Relaxed structures from a DFT study of these cases:
- MoCl5 adsorbed on a full inhibitor layer of pivalic acid (bound by tBuCOOH + OH* → C5H9O2* + H2O; 3.6 per nm²) on amorphous Al2O3 with 7.2 OH per nm²
- the reaction [C5H9O2]* + MoCl5 → Cl* + [C5H9O2]MoCl4* at a full inhibitor layer of pivalic acid (bound by tBuCOOH + OH* → C5H9O2* + H2O; 3.6 per nm²) on amorphous Al2O3 with 7.2 OH per nm²
- the reaction MoCl5 → MoCl4* + Cl* at a full inhibitor layer of pivalic acid (bound by tBuCOOH + OH* → C5H9O2* + H2O; 3.6 per nm²) on amorphous Al2O3 with 7.2 OH per nm²
- the reaction O-H* + MoCl5 → O-MoCl4* + HCl at a full inhibitor layer of pivalic acid (bound by tBuCOOH + OH* → C5H9O2* + H2O; 3.6 per nm²) on amorphous Al2O3 with 7.2 OH per nm²
- MoCl5 adsorbed on a full inhibitor layer of pivalic acid (bound by tBuCOOH + OH* → C5H9O2* + H2O; 3.6 per nm²), less one molecule per cell, on amorphous Al2O3 with 7.2 OH per nm²
- the reaction MoCl5 → MoCl4* + Cl* at a full inhibitor layer of pivalic acid (bound by tBuCOOH + OH* → C5H9O2* + H2O; 3.6 per nm²), less one molecule per cell, on amorphous Al2O3 with 7.2 OH per nm²
- the reaction O-H* + MoCl5 → O-MoCl4* + HCl at a full inhibitor layer of pivalic acid (bound by tBuCOOH + OH* → C5H9O2* + H2O; 3.6 per nm²), less one molecule per cell, on amorphous Al2O3 with 7.2 OH per nm²
- the reaction [C5H9O2]* + MoCl5 → Cl* + [C5H9O2]MoCl4 at a full inhibitor layer of pivalic acid (bound by tBuCOOH + OH* → C5H9O2* + H2O; 3.6 per nm²), less one molecule per cell, on amorphous Al2O3 with 7.2 OH per nm²

They can include metastable forms and reference structures, such as a clean host or a free molecule. Learned potentials proposed many of the starting structures, and made any amorphous part.

A slab (Al36C15Cl5H38MoO64, net moment 1 μB), relaxed in r2SCAN+rVV10 with the first 52 atoms held:
159
Lattice="10.3634 0 0 -0.0736 10.699 0 0 0 30" pbc="T T F"
H 0.559 4.656 6
H 9.607 0.713 6.199
H 5.632 10.403 6.731
O 0.467 5.129 6.829
O 9.748 10.666 6.761
H 9.216 6.821 7.071
O 5.081 10.394 7.52
H 5.85 3.325 7.611
H 1.074 0.032 7.696
O 8.667 6.339 7.703
O 9.895 2.857 7.856
O 7.309 9.059 7.923
O 7.394 1.112 8.008
O 5.21 2.731 8.013
O 2.407 3.369 8.13
Al 9.449 4.684 8.081
Al 1.776 5.05 8.104
O 2.843 6.349 8.106
Al 8.641 10.293 8.097
O 1.708 0.529 8.281
Al 1.059 2.227 8.485
Al 5.694 1.061 8.626
O 7.882 4.029 8.639
O 9.609 8.793 8.656
Al 8.473 2.212 8.85
Al 5.698 9.097 8.78
Al 8.071 7.672 8.858
O 3.776 9.044 9.201
Al 3.864 3.176 9.336
O 0.419 4.942 9.326
O 9.387 0.712 9.424
Al 3.141 7.388 9.432
O 4.031 1.361 9.509
O 6.329 7.542 9.528
Al 2.936 10.63 9.5
O 5.972 10.427 9.972
Al 6.879 4.149 10.114
O 0.801 2.328 10.245
O 5.134 4.168 10.174
Al 10.305 8.272 10.16
O 1.593 7.613 10.329
O 9.011 7.104 10.36
O 7.605 2.534 10.503
O 2.728 4.054 10.619
Al 0.226 0.58 10.739
O 4.096 6.629 10.674
Al 0.954 4.024 10.781
O 1.936 10.629 10.955
O 7.274 5.504 11.122
Al 5.875 6.843 11.183
O 9.971 9.604 11.252
Al 4.009 4.947 11.604
Al 5.872 10.134 11.645
Al 8.887 5.935 11.685
O 10.069 4.576 11.939
Al 8.04 1.799 12.115
Al 1.992 7.291 12.079
O 6.368 8.451 12.179
O 9.757 1.278 12.271
O 2.478 5.658 12.546
O 4.381 10.533 12.539
O 6.889 0.532 12.595
O 5.243 5.963 12.607
O 0.288 7.463 12.674
Al 2.53 10.412 12.678
O 4.487 3.6 12.824
Al 10.096 9.168 12.897
O 2.736 8.545 13.074
O 7.608 3.122 13.177
O 2.321 1.437 13.256
O 8.636 5.979 13.479
O 0.878 10.234 13.576
Al 3.519 2.516 13.802
Al 6.014 3.337 13.796
Al 9.717 4.398 13.782
Al 7.083 8.512 13.838
Al 0.423 1.209 13.911
O 8.83 8.658 13.975
Al 5.37 0.177 14.082
O 0.179 2.929 14.331
Al 2.283 5.385 14.27
Al 5.155 6.148 14.301
Al 9.996 7.07 14.445
O 5.087 1.882 14.496
O 0.591 5.551 14.527
H 1.602 3.345 14.779
O 2.571 3.702 14.782
O 3.513 6.547 14.84
O 6.504 7.158 14.778
O 6.654 9.945 14.824
O 6.054 4.729 14.918
Al 2.855 8.333 14.937
O 9.12 0.991 15.028
O 4.006 9.816 15.006
Al 7.657 5.679 15.067
O 1.011 8.088 15.215
O 8.693 4.255 15.31
Al 9.23 2.645 15.741
O 1.371 1.068 15.772
Al 8.093 10.435 15.767
O 8.887 6.754 15.908
H 0.662 8.609 15.956
H 4.321 9.803 15.969
H 8.721 7.639 16.319
H 3.709 1.005 16.587
O 9.02 9.219 16.644
C 1.168 1.701 16.832
O 3.029 8.144 16.79
O 0.16 2.475 17.022
O 7.905 2.577 17.07
H 3.741 2.707 17.07
O 7.391 0.433 17.282
H 5.595 6.006 17.296
C 3.559 1.687 17.417
O 4.803 9.339 17.401
C 4.065 8.35 17.531
H 8.955 9.302 17.601
H 3.214 5.699 17.723
C 7.482 1.607 17.753
H 2.007 10.076 17.79
H 6.471 7.429 17.918
C 2.148 1.547 17.983
H 4.288 1.445 18.187
C 5.737 6.661 18.161
Cl 9.965 5.539 18.414
C 1.936 0.137 18.557
C 4.404 7.297 18.587
H 2 3.604 18.673
C 3.331 6.217 18.677
H 5.439 3.155 18.854
H 2.367 6.649 18.943
H 0.93 0.029 18.974
H 6.988 3.99 18.96
H 6.124 6.053 18.981
C 1.919 2.591 19.072
C 7.158 1.849 19.215
H 5.5 0.425 19.289
C 6.4 3.169 19.368
H 3.603 5.485 19.443
H 2.583 10.658 19.359
H 0.939 2.484 19.533
H 9.097 2.819 19.473
C 6.409 0.674 19.834
H 9.121 1.077 19.802
Cl 8.566 8.251 19.77
H 6.957 10.478 19.835
C 8.531 1.992 19.902
H 2.677 2.472 19.851
C 4.588 7.998 19.936
H 5.387 8.735 19.877
H 3.67 8.504 20.244
H 6.222 3.362 20.428
Mo 9.797 6.383 20.419
H 4.845 7.264 20.703
H 6.152 0.912 20.869
H 8.379 2.183 20.966
Cl 0.965 7.847 21.194
Cl 0.619 4.731 21.491
Cl 7.984 5.746 21.59

A slab (Al36C15Cl5H38MoO64, net moment 1 μB), relaxed in r2SCAN+rVV10 with the first 52 atoms held:
159
Lattice="10.3634 0 0 -0.0736 10.699 0 0 0 30" pbc="T T F"
H 0.559 4.656 6
H 9.607 0.713 6.199
H 5.632 10.403 6.731
O 0.467 5.129 6.829
O 9.748 10.666 6.761
H 9.216 6.821 7.071
O 5.081 10.394 7.52
H 5.85 3.325 7.611
H 1.074 0.032 7.696
O 8.667 6.339 7.703
O 9.895 2.857 7.856
O 7.309 9.059 7.923
O 7.394 1.112 8.008
O 5.21 2.731 8.013
O 2.407 3.369 8.13
Al 9.449 4.684 8.081
Al 1.776 5.05 8.104
O 2.843 6.349 8.106
Al 8.641 10.293 8.097
O 1.708 0.529 8.281
Al 1.059 2.227 8.485
Al 5.694 1.061 8.626
O 7.882 4.029 8.639
O 9.609 8.793 8.656
Al 8.473 2.212 8.85
Al 5.698 9.097 8.78
Al 8.071 7.672 8.858
O 3.776 9.044 9.201
Al 3.864 3.176 9.336
O 0.419 4.942 9.326
O 9.387 0.712 9.424
Al 3.141 7.388 9.432
O 4.031 1.361 9.509
O 6.329 7.542 9.528
Al 2.936 10.63 9.5
O 5.972 10.427 9.972
Al 6.879 4.149 10.114
O 0.801 2.328 10.245
O 5.134 4.168 10.174
Al 10.305 8.272 10.16
O 1.593 7.613 10.329
O 9.011 7.104 10.36
O 7.605 2.534 10.503
O 2.728 4.054 10.619
Al 0.226 0.58 10.739
O 4.096 6.629 10.674
Al 0.954 4.024 10.781
O 1.936 10.629 10.955
O 7.274 5.504 11.122
Al 5.875 6.843 11.183
O 9.971 9.604 11.252
Al 4.009 4.947 11.604
Al 5.875 10.131 11.645
Al 8.887 5.935 11.685
O 10.065 4.572 11.937
Al 8.042 1.8 12.113
Al 1.989 7.291 12.077
O 6.372 8.45 12.184
O 9.758 1.276 12.276
O 2.479 5.661 12.545
O 4.384 10.532 12.536
O 6.888 0.535 12.594
O 5.242 5.968 12.611
O 0.285 7.461 12.67
Al 2.534 10.414 12.673
O 4.491 3.601 12.817
Al 10.101 9.168 12.901
O 2.733 8.55 13.068
O 2.327 1.44 13.246
O 7.612 3.129 13.165
O 8.63 5.975 13.479
O 0.884 10.236 13.579
Al 3.524 2.518 13.797
Al 6.019 3.34 13.787
Al 9.709 4.384 13.777
Al 7.086 8.508 13.846
Al 0.435 1.211 13.913
O 8.834 8.655 13.982
Al 5.386 0.18 14.072
O 0.194 2.93 14.331
Al 2.277 5.391 14.27
Al 5.154 6.15 14.309
Al 9.988 7.061 14.444
O 5.095 1.883 14.484
O 0.584 5.541 14.516
H 1.607 3.351 14.765
O 2.578 3.708 14.776
O 3.508 6.557 14.843
O 6.505 7.156 14.791
O 6.669 9.952 14.82
O 6.053 4.727 14.916
Al 2.851 8.34 14.928
O 4.043 9.788 14.998
O 9.154 0.994 15.064
Al 7.66 5.667 15.066
O 1.006 8.08 15.197
O 8.685 4.234 15.305
O 1.439 1.102 15.769
Al 9.276 2.653 15.775
Al 8.102 10.436 15.771
O 8.89 6.736 15.913
H 0.699 8.517 16.005
H 4.375 9.747 15.952
H 8.714 7.62 16.324
H 3.735 0.922 16.545
O 8.97 9.198 16.679
C 1.264 1.772 16.811
O 2.954 8.197 16.789
O 0.242 2.521 17.017
H 3.977 2.627 16.954
O 8.002 2.583 17.159
O 7.374 0.461 17.256
C 3.685 1.65 17.348
H 4.02 5.685 17.259
O 4.813 9.256 17.41
H 5.664 6.287 17.561
C 3.969 8.364 17.571
H 8.912 9.311 17.633
C 7.536 1.599 17.79
C 2.282 1.688 17.941
C 4.695 6.073 18.024
H 1.983 10.217 17.989
H 4.403 1.35 18.11
H 2.292 3.814 18.39
H 2.06 6.642 18.555
C 1.985 0.368 18.669
C 4.117 7.334 18.688
H 4.844 5.299 18.78
C 2.145 2.863 18.907
H 5.413 2.942 18.999
Cl 8.694 6.039 18.971
H 0.984 0.386 19.104
H 6.89 3.902 19.102
H 5.665 0.246 19.299
C 7.234 1.766 19.268
C 2.761 7.004 19.308
H 6.046 8.099 19.302
H 1.164 2.883 19.381
H 2.705 0.226 19.48
C 6.382 3.019 19.491
H 9.092 2.873 19.561
H 2.905 2.777 19.688
C 6.568 0.52 19.843
H 9.263 1.12 19.762
C 5.088 7.832 19.75
H 2.322 7.882 19.787
H 7.168 10.362 19.793
C 8.606 1.973 19.94
Cl 9.879 8.845 20.034
H 2.888 6.23 20.069
H 4.704 8.72 20.258
H 5.246 7.052 20.499
H 6.216 3.157 20.561
H 6.318 0.694 20.892
H 8.462 2.073 21.017
Mo 8.977 6.92 20.983
Cl 8.069 5.068 22.013
Cl 0.542 6.56 22.043
Cl 7.551 8.218 22.114

A slab (Al36C15Cl5H38MoO64, net moment 1 μB), relaxed in r2SCAN+rVV10 with the first 52 atoms held:
159
Lattice="10.3634 0 0 -0.0736 10.699 0 0 0 30" pbc="T T F"
H 0.559 4.656 6
H 9.607 0.713 6.199
H 5.632 10.403 6.731
O 0.467 5.129 6.829
O 9.748 10.666 6.761
H 9.216 6.821 7.071
O 5.081 10.394 7.52
H 5.85 3.325 7.611
H 1.074 0.032 7.696
O 8.667 6.339 7.703
O 9.895 2.857 7.856
O 7.309 9.059 7.923
O 7.394 1.112 8.008
O 5.21 2.731 8.013
O 2.407 3.369 8.13
Al 9.449 4.684 8.081
Al 1.776 5.05 8.104
O 2.843 6.349 8.106
Al 8.641 10.293 8.097
O 1.708 0.529 8.281
Al 1.059 2.227 8.485
Al 5.694 1.061 8.626
O 7.882 4.029 8.639
O 9.609 8.793 8.656
Al 8.473 2.212 8.85
Al 5.698 9.097 8.78
Al 8.071 7.672 8.858
O 3.776 9.044 9.201
Al 3.864 3.176 9.336
O 0.419 4.942 9.326
O 9.387 0.712 9.424
Al 3.141 7.388 9.432
O 4.031 1.361 9.509
O 6.329 7.542 9.528
Al 2.936 10.63 9.5
O 5.972 10.427 9.972
Al 6.879 4.149 10.114
O 0.801 2.328 10.245
O 5.134 4.168 10.174
Al 10.305 8.272 10.16
O 1.593 7.613 10.329
O 9.011 7.104 10.36
O 7.605 2.534 10.503
O 2.728 4.054 10.619
Al 0.226 0.58 10.739
O 4.096 6.629 10.674
Al 0.954 4.024 10.781
O 1.936 10.629 10.955
O 7.274 5.504 11.122
Al 5.875 6.843 11.183
O 9.971 9.604 11.252
Al 4.009 4.947 11.604
Al 5.872 10.134 11.645
Al 8.887 5.936 11.685
O 10.069 4.577 11.94
Al 8.039 1.799 12.117
Al 1.991 7.291 12.079
O 6.367 8.451 12.179
O 9.757 1.278 12.271
O 2.478 5.659 12.546
O 4.381 10.532 12.539
O 6.889 0.531 12.595
O 5.243 5.963 12.607
O 0.288 7.464 12.674
Al 2.53 10.412 12.679
O 4.486 3.601 12.825
Al 10.097 9.168 12.898
O 2.736 8.546 13.073
O 7.606 3.122 13.177
O 2.321 1.437 13.255
O 8.636 5.981 13.479
O 0.878 10.234 13.576
Al 3.518 2.516 13.803
Al 6.013 3.337 13.796
Al 9.72 4.401 13.783
Al 7.083 8.512 13.838
Al 0.421 1.209 13.909
O 8.83 8.658 13.976
Al 5.371 0.178 14.081
O 0.18 2.931 14.33
Al 2.283 5.386 14.27
Al 5.154 6.149 14.302
Al 9.995 7.073 14.446
O 5.087 1.883 14.496
O 0.592 5.553 14.528
H 1.599 3.346 14.776
O 2.569 3.703 14.782
O 3.513 6.549 14.841
O 6.504 7.158 14.778
O 6.654 9.945 14.825
O 6.053 4.729 14.918
Al 2.854 8.336 14.937
O 9.118 0.991 15.024
O 4.005 9.818 15.004
Al 7.656 5.679 15.067
O 1.01 8.09 15.216
O 8.694 4.257 15.309
Al 9.227 2.645 15.738
O 1.369 1.07 15.771
Al 8.095 10.434 15.766
O 8.887 6.753 15.909
H 0.66 8.612 15.954
H 4.32 9.807 15.968
H 8.72 7.638 16.32
H 3.709 1.002 16.592
O 9.026 9.222 16.642
C 1.164 1.703 16.831
O 3.028 8.15 16.789
O 0.153 2.472 17.021
O 7.896 2.577 17.061
H 3.74 2.708 17.065
O 7.396 0.432 17.284
H 5.597 6.01 17.307
C 3.557 1.689 17.418
O 4.802 9.344 17.399
C 4.064 8.357 17.53
H 8.967 9.307 17.599
C 7.478 1.608 17.749
H 3.208 5.71 17.721
H 2 10.081 17.801
H 6.473 7.431 17.936
C 2.144 1.554 17.983
H 4.283 1.452 18.192
C 5.733 6.666 18.173
Cl 9.951 5.544 18.422
C 1.93 0.147 18.564
C 4.398 7.305 18.588
H 1.996 3.614 18.66
C 3.323 6.228 18.676
H 5.433 3.162 18.839
H 6.983 3.996 18.941
H 2.359 6.661 18.937
H 0.925 0.044 18.982
H 6.111 6.057 18.997
C 1.915 2.604 19.065
C 7.151 1.856 19.209
H 5.502 0.42 19.272
C 6.394 3.179 19.354
H 3.591 5.494 19.441
H 2.578 10.672 19.367
H 0.934 2.499 19.525
H 9.091 2.822 19.465
C 6.398 0.684 19.83
H 9.109 1.083 19.809
H 2.672 2.49 19.846
Cl 8.579 8.275 19.782
C 8.521 2.001 19.9
C 4.577 8.009 19.937
H 5.38 8.742 19.882
H 6.953 10.493 19.855
H 3.659 8.521 20.237
H 6.215 3.377 20.413
Mo 9.776 6.384 20.428
H 4.824 7.275 20.707
H 6.121 0.933 20.857
H 8.366 2.202 20.962
Cl 0.961 7.822 21.219
Cl 0.566 4.718 21.511
Cl 7.947 5.771 21.585

A slab (Al36C15H38O64), relaxed in r2SCAN+rVV10 with the first 52 atoms held:
153
Lattice="10.3634 0 0 -0.0736 10.699 0 0 0 27.5" pbc="T T F"
H 0.559 4.656 6
H 9.607 0.713 6.199
H 5.632 10.403 6.731
O 0.467 5.129 6.829
O 9.748 10.666 6.761
H 9.216 6.821 7.071
O 5.081 10.394 7.52
H 5.85 3.325 7.611
H 1.074 0.032 7.696
O 8.667 6.339 7.703
O 9.895 2.857 7.856
O 7.309 9.059 7.923
O 7.394 1.112 8.008
O 5.21 2.731 8.013
O 2.407 3.369 8.13
Al 9.449 4.684 8.081
Al 1.776 5.05 8.104
O 2.843 6.349 8.106
Al 8.641 10.293 8.097
O 1.708 0.529 8.281
Al 1.059 2.227 8.485
Al 5.694 1.061 8.626
O 7.882 4.029 8.639
O 9.609 8.793 8.656
Al 8.473 2.212 8.85
Al 5.698 9.097 8.78
Al 8.071 7.672 8.858
O 3.776 9.044 9.201
Al 3.864 3.176 9.336
O 0.419 4.942 9.326
O 9.387 0.712 9.424
Al 3.141 7.388 9.432
O 4.031 1.361 9.509
O 6.329 7.542 9.528
Al 2.936 10.63 9.5
O 5.972 10.427 9.972
Al 6.879 4.149 10.114
O 0.801 2.328 10.245
O 5.134 4.168 10.174
Al 10.305 8.272 10.16
O 1.593 7.613 10.329
O 9.011 7.104 10.36
O 7.605 2.534 10.503
O 2.728 4.054 10.619
Al 0.226 0.58 10.739
O 4.096 6.629 10.674
Al 0.954 4.024 10.781
O 1.936 10.629 10.955
O 7.274 5.504 11.122
Al 5.875 6.843 11.183
O 9.971 9.604 11.252
Al 4.009 4.947 11.604
Al 5.874 10.129 11.645
Al 8.887 5.936 11.685
O 10.066 4.574 11.935
Al 8.039 1.798 12.113
Al 1.988 7.291 12.078
O 6.372 8.449 12.183
O 9.757 1.277 12.273
O 2.482 5.663 12.548
O 4.384 10.53 12.539
O 6.888 0.532 12.594
O 5.241 5.969 12.613
O 0.284 7.462 12.67
Al 2.533 10.414 12.672
O 4.491 3.602 12.82
Al 10.099 9.168 12.901
O 2.735 8.548 13.068
O 2.327 1.439 13.247
O 7.606 3.125 13.165
O 8.632 5.979 13.477
O 0.885 10.236 13.573
Al 3.523 2.519 13.798
Al 6.017 3.341 13.792
Al 9.715 4.389 13.775
Al 7.086 8.506 13.845
Al 0.433 1.21 13.907
O 8.833 8.662 13.984
Al 5.383 0.18 14.074
O 0.193 2.928 14.328
Al 2.281 5.392 14.273
Al 5.156 6.149 14.311
Al 9.988 7.061 14.443
O 5.091 1.882 14.489
O 0.587 5.543 14.513
H 1.606 3.35 14.767
O 2.577 3.708 14.778
O 6.508 7.155 14.793
O 6.664 9.949 14.819
O 6.054 4.727 14.921
O 3.512 6.556 14.853
Al 2.853 8.338 14.927
O 9.148 0.987 15.049
O 4.046 9.783 15.006
Al 7.665 5.67 15.07
O 1.005 8.081 15.188
O 8.689 4.236 15.292
O 1.421 1.09 15.768
Al 9.263 2.649 15.754
Al 8.1 10.432 15.762
O 8.897 6.734 15.913
H 0.716 8.486 16.018
H 4.378 9.735 15.958
H 8.715 7.611 16.329
H 3.733 0.929 16.572
O 8.959 9.203 16.691
C 1.229 1.743 16.817
O 2.922 8.208 16.789
O 0.206 2.492 17.019
H 3.888 2.646 16.971
O 7.955 2.582 17.1
O 7.37 0.453 17.261
C 3.642 1.659 17.369
O 4.779 9.248 17.446
H 3.796 5.721 17.49
C 3.895 8.399 17.617
H 8.809 9.303 17.634
C 7.509 1.61 17.759
H 5.457 6.226 17.86
H 1.973 10.168 17.913
C 2.234 1.638 17.957
H 4.366 1.403 18.14
C 4.45 6.112 18.272
H 2.187 3.745 18.483
C 1.97 0.283 18.633
H 1.839 6.861 18.608
C 3.922 7.451 18.815
C 2.067 2.772 18.964
H 5.428 3.052 18.963
H 6.94 3.963 18.991
H 0.975 0.259 19.085
H 4.498 5.381 19.082
C 7.213 1.823 19.234
H 5.596 0.355 19.31
H 2.708 0.12 19.423
H 1.086 2.749 19.438
C 6.412 3.115 19.427
C 2.511 7.248 19.374
H 9.113 2.867 19.477
H 5.864 8.129 19.5
H 9.222 1.12 19.742
H 2.83 2.678 19.741
C 6.509 0.617 19.845
H 2.098 8.187 19.752
H 7.075 10.433 19.816
C 8.595 2.002 19.892
C 4.86 7.976 19.896
H 2.544 6.536 20.201
H 4.51 8.931 20.292
H 6.278 3.298 20.495
H 4.912 7.261 20.72
H 6.264 0.827 20.889
H 8.461 2.145 20.966

A slab (Al36C15H38O64), relaxed in r2SCAN+rVV10 with the first 52 atoms held:
153
Lattice="10.3634 0 0 -0.0736 10.699 0 0 0 27.5" pbc="T T F"
H 0.559 4.656 6
H 9.607 0.713 6.199
H 5.632 10.403 6.731
O 0.467 5.129 6.829
O 9.748 10.666 6.761
H 9.216 6.821 7.071
O 5.081 10.394 7.52
H 5.85 3.325 7.611
H 1.074 0.032 7.696
O 8.667 6.339 7.703
O 9.895 2.857 7.856
O 7.309 9.059 7.923
O 7.394 1.112 8.008
O 5.21 2.731 8.013
O 2.407 3.369 8.13
Al 9.449 4.684 8.081
Al 1.776 5.05 8.104
O 2.843 6.349 8.106
Al 8.641 10.293 8.097
O 1.708 0.529 8.281
Al 1.059 2.227 8.485
Al 5.694 1.061 8.626
O 7.882 4.029 8.639
O 9.609 8.793 8.656
Al 8.473 2.212 8.85
Al 5.698 9.097 8.78
Al 8.071 7.672 8.858
O 3.776 9.044 9.201
Al 3.864 3.176 9.336
O 0.419 4.942 9.326
O 9.387 0.712 9.424
Al 3.141 7.388 9.432
O 4.031 1.361 9.509
O 6.329 7.542 9.528
Al 2.936 10.63 9.5
O 5.972 10.427 9.972
Al 6.879 4.149 10.114
O 0.801 2.328 10.245
O 5.134 4.168 10.174
Al 10.305 8.272 10.16
O 1.593 7.613 10.329
O 9.011 7.104 10.36
O 7.605 2.534 10.503
O 2.728 4.054 10.619
Al 0.226 0.58 10.739
O 4.096 6.629 10.674
Al 0.954 4.024 10.781
O 1.936 10.629 10.955
O 7.274 5.504 11.122
Al 5.875 6.843 11.183
O 9.971 9.604 11.252
Al 4.009 4.947 11.604
Al 5.873 10.129 11.644
Al 8.885 5.938 11.685
O 10.07 4.581 11.938
Al 8.036 1.796 12.115
Al 1.989 7.295 12.082
O 6.372 8.448 12.18
O 9.755 1.277 12.269
O 2.481 5.663 12.548
O 4.383 10.53 12.535
O 6.888 0.526 12.597
O 5.244 5.966 12.61
O 0.288 7.474 12.682
Al 2.533 10.413 12.678
O 4.484 3.605 12.826
Al 10.095 9.175 12.901
O 2.741 8.547 13.075
O 2.322 1.441 13.248
O 7.594 3.116 13.17
O 8.638 5.996 13.476
O 0.884 10.236 13.575
Al 3.517 2.518 13.802
Al 6.01 3.341 13.799
Al 9.734 4.409 13.778
Al 7.084 8.51 13.84
Al 0.427 1.212 13.902
O 8.831 8.681 13.995
Al 5.378 0.183 14.073
O 0.186 2.932 14.322
Al 2.289 5.392 14.274
Al 5.157 6.15 14.306
O 5.085 1.884 14.495
O 0.598 5.558 14.521
Al 9.999 7.075 14.458
H 1.602 3.351 14.774
O 2.572 3.707 14.781
O 3.518 6.556 14.848
O 6.506 7.159 14.788
O 6.651 9.943 14.823
O 6.055 4.732 14.922
Al 2.86 8.341 14.938
O 9.131 0.983 15.011
O 4.004 9.829 15.001
Al 7.665 5.678 15.063
O 1.017 8.092 15.221
O 8.694 4.252 15.28
Al 9.222 2.644 15.718
Al 8.111 10.418 15.742
O 1.386 1.09 15.77
O 8.894 6.74 15.913
H 0.687 8.572 15.995
H 4.303 9.839 15.967
H 8.72 7.611 16.341
H 3.708 1.037 16.584
O 9.011 9.214 16.671
C 1.165 1.73 16.822
O 3.026 8.172 16.797
O 0.13 2.464 17.014
O 7.861 2.579 17.007
H 3.763 2.751 17.023
O 7.407 0.427 17.264
C 3.568 1.743 17.397
O 4.758 9.415 17.43
H 3.729 5.657 17.613
C 4.027 8.423 17.568
H 8.895 9.34 17.616
C 7.471 1.611 17.71
H 6.081 6.59 17.807
H 2.026 10.157 17.878
C 2.158 1.635 17.97
H 4.296 1.51 18.171
C 1.953 0.254 18.609
H 1.978 3.719 18.552
C 3.489 6.158 18.554
H 2.416 6.357 18.559
C 5.795 7.122 18.719
C 4.296 7.442 18.713
H 6.384 8.037 18.776
H 5.413 3.15 18.87
H 6.954 4.008 18.888
H 0.948 0.164 19.031
C 1.932 2.73 19.008
C 7.162 1.868 19.175
H 5.528 0.42 19.26
C 6.397 3.186 19.336
H 2.676 0.119 19.417
H 9.081 2.876 19.412
H 3.721 5.474 19.374
H 0.964 2.627 19.497
H 6.032 6.482 19.572
H 9.154 1.132 19.709
C 6.428 0.69 19.81
C 8.544 2.03 19.838
H 2.712 2.667 19.771
H 6.988 10.5 19.829
C 3.919 8.149 20.021
H 2.853 8.386 20.046
H 4.485 9.075 20.135
H 6.265 3.393 20.4
H 6.16 0.941 20.839
H 8.405 2.195 20.909
H 4.142 7.5 20.871

A slab (Al36C15H38O64), relaxed in r2SCAN+rVV10 with the first 52 atoms held:
153
Lattice="10.3634 0 0 -0.0736 10.699 0 0 0 27.5" pbc="T T F"
H 0.559 4.656 6
H 9.607 0.713 6.199
H 5.632 10.403 6.731
O 0.467 5.129 6.829
O 9.748 10.666 6.761
H 9.216 6.821 7.071
O 5.081 10.394 7.52
H 5.85 3.325 7.611
H 1.074 0.032 7.696
O 8.667 6.339 7.703
O 9.895 2.857 7.856
O 7.309 9.059 7.923
O 7.394 1.112 8.008
O 5.21 2.731 8.013
O 2.407 3.369 8.13
Al 9.449 4.684 8.081
Al 1.776 5.05 8.104
O 2.843 6.349 8.106
Al 8.641 10.293 8.097
O 1.708 0.529 8.281
Al 1.059 2.227 8.485
Al 5.694 1.061 8.626
O 7.882 4.029 8.639
O 9.609 8.793 8.656
Al 8.473 2.212 8.85
Al 5.698 9.097 8.78
Al 8.071 7.672 8.858
O 3.776 9.044 9.201
Al 3.864 3.176 9.336
O 0.419 4.942 9.326
O 9.387 0.712 9.424
Al 3.141 7.388 9.432
O 4.031 1.361 9.509
O 6.329 7.542 9.528
Al 2.936 10.63 9.5
O 5.972 10.427 9.972
Al 6.879 4.149 10.114
O 0.801 2.328 10.245
O 5.134 4.168 10.174
Al 10.305 8.272 10.16
O 1.593 7.613 10.329
O 9.011 7.104 10.36
O 7.605 2.534 10.503
O 2.728 4.054 10.619
Al 0.226 0.58 10.739
O 4.096 6.629 10.674
Al 0.954 4.024 10.781
O 1.936 10.629 10.955
O 7.274 5.504 11.122
Al 5.875 6.843 11.183
O 9.971 9.604 11.252
Al 4.009 4.947 11.604
Al 5.873 10.13 11.646
Al 8.887 5.938 11.686
O 10.066 4.574 11.935
Al 8.039 1.797 12.114
Al 1.988 7.29 12.078
O 6.371 8.45 12.183
O 9.757 1.277 12.272
O 2.482 5.662 12.549
O 4.382 10.531 12.54
O 6.887 0.532 12.594
O 5.241 5.968 12.613
O 0.283 7.46 12.667
Al 2.532 10.414 12.672
O 4.49 3.601 12.82
Al 10.1 9.166 12.901
O 2.733 8.547 13.068
O 2.327 1.439 13.247
O 7.604 3.123 13.165
O 8.631 5.979 13.476
O 0.885 10.236 13.572
Al 3.523 2.518 13.8
Al 6.016 3.34 13.793
Al 9.717 4.39 13.774
Al 7.086 8.508 13.846
Al 0.432 1.209 13.908
O 8.833 8.659 13.982
Al 5.383 0.178 14.078
O 0.192 2.928 14.326
Al 2.281 5.391 14.274
Al 5.155 6.151 14.311
Al 9.986 7.06 14.442
O 5.09 1.881 14.492
O 0.588 5.543 14.512
H 1.607 3.349 14.771
O 2.577 3.707 14.781
O 6.507 7.156 14.792
O 6.667 9.95 14.822
O 6.053 4.728 14.921
O 3.511 6.555 14.855
Al 2.85 8.337 14.927
O 9.144 0.988 15.042
O 4.051 9.777 15.006
Al 7.663 5.67 15.07
O 1.002 8.082 15.184
O 8.689 4.238 15.289
Al 9.258 2.649 15.749
O 1.413 1.086 15.763
Al 8.103 10.433 15.765
O 8.896 6.734 15.911
H 0.708 8.492 16.011
H 4.386 9.721 15.957
H 8.717 7.61 16.33
H 3.708 0.879 16.584
O 8.976 9.207 16.685
C 1.218 1.734 16.816
O 2.914 8.211 16.788
O 0.197 2.484 17.017
H 3.888 2.594 16.981
O 7.943 2.582 17.085
O 7.383 0.448 17.271
C 3.625 1.611 17.381
O 4.78 9.235 17.444
H 3.919 5.725 17.48
C 3.886 8.396 17.619
H 8.845 9.312 17.63
C 7.506 1.613 17.756
H 5.538 6.307 17.92
H 1.915 10.149 17.918
C 2.214 1.615 17.96
H 4.342 1.344 18.155
C 4.522 6.142 18.291
H 2.202 3.724 18.48
H 1.865 6.754 18.536
C 1.92 0.266 18.636
C 3.907 7.451 18.818
H 5.393 3.035 18.925
H 6.888 3.974 18.937
C 2.062 2.755 18.964
H 0.921 0.261 19.079
H 4.57 5.408 19.099
C 7.2 1.845 19.225
H 5.621 0.335 19.307
C 2.49 7.176 19.323
H 2.648 0.091 19.433
H 1.08 2.751 19.434
C 6.374 3.125 19.389
H 9.081 2.924 19.459
H 5.783 8.236 19.572
H 2.821 2.648 19.744
H 2.015 8.092 19.683
H 9.214 1.186 19.768
C 6.515 0.635 19.852
C 8.573 2.062 19.89
C 4.779 8.015 19.935
H 7.107 10.469 19.859
H 2.53 6.466 20.154
H 4.357 8.94 20.334
H 6.233 3.329 20.453
H 4.849 7.291 20.75
H 6.244 0.863 20.885
H 8.427 2.229 20.959
